Relaxed point defects in V3N2 (R-3c)

Each is one defect in a periodic cell, named by the atoms that it adds and removes. Nearby atoms may have rearranged, and its site needn't be the most stable one. Unless it was free, the lattice is the bulk crystal's, which may come from another functional.

One N vacancy (N31V48), relaxed in r2SCAN:
79
Lattice="4.858 8.4143 0 0 -16.8286 0 0 -28.0476 -9.5064" pbc="T T T"
N 0.003 -42.087 -9.379
N 2.441 -37.854 -9.379
N 0 -33.657 -9.393
N 2.414 -29.445 -9.379
V 0.783 -37.903 -8.324
V 0.863 -35.052 -8.319
V 3.227 -33.719 -8.302
V 0.776 -32.213 -8.319
V 3.285 -30.856 -8.324
V 0.794 -29.483 -8.26
V 3.191 -28.007 -8.302
V 0.846 -26.642 -8.26
V 3.219 -25.293 -8.319
V 0.79 -23.799 -8.324
V 3.298 -22.417 -8.302
V 3.218 -19.603 -8.26
N 0.001 -36.462 -7.252
N 2.429 -32.254 -7.252
N 2.428 -23.841 -7.252
N 0.001 -30.864 -7.007
N 2.438 -26.638 -7.007
N 0 -22.438 -7.022
N 2.418 -18.226 -7.007
V 1.596 -28.058 -5.969
V 4.051 -21.01 -5.969
V 4.069 -18.246 -5.969
V 1.646 -30.896 -5.938
V 4.084 -26.678 -5.942
V 1.644 -25.198 -5.938
V 4.002 -23.855 -5.942
V 1.642 -22.489 -5.948
V 1.568 -19.635 -5.938
V 1.63 -16.782 -5.942
V 3.993 -15.421 -5.948
V 4.081 -12.576 -5.948
N 0 -25.236 -4.868
N 2.423 -21.039 -4.868
N 0 -16.829 -4.853
N 2.435 -12.625 -4.868
N 0 -28.048 -4.755
N 2.43 -23.842 -4.634
N 0.001 -19.632 -4.634
N 2.428 -15.426 -4.634
V 0.784 -23.888 -3.556
V 0.864 -21.034 -3.556
V 3.231 -19.675 -3.602
V 0.785 -18.189 -3.555
V 3.294 -16.836 -3.572
V 0.785 -15.468 -3.555
V 3.21 -13.977 -3.556
V 0.85 -12.607 -3.602
V 3.204 -11.264 -3.572
V 0.777 -9.789 -3.602
V 3.287 -8.414 -3.555
V 3.217 -5.557 -3.572
N 0 -22.438 -2.49
N 2.437 -18.239 -2.496
N 0.003 -14.012 -2.496
N 2.418 -9.82 -2.496
N 2.422 -12.62 -2.259
N 0.002 -8.421 -2.259
N 2.434 -4.202 -2.259
N 0 -16.829 -2.247
V 1.65 -16.877 -1.185
V 1.57 -14.023 -1.179
V 4.075 -12.658 -1.186
V 1.648 -11.171 -1.184
V 3.991 -9.819 -1.185
V 1.644 -8.457 -1.179
V 4.075 -6.961 -1.185
V 1.574 -5.614 -1.186
V 4.075 -4.256 -1.184
V 1.644 -2.762 -1.179
V 3.992 -1.401 -1.184
V 4.067 1.444 -1.186
N 0 -11.219 -0.121
N 2.441 -7.02 -0.104
N 0.001 -2.79 -0.104
N 2.416 1.396 -0.104
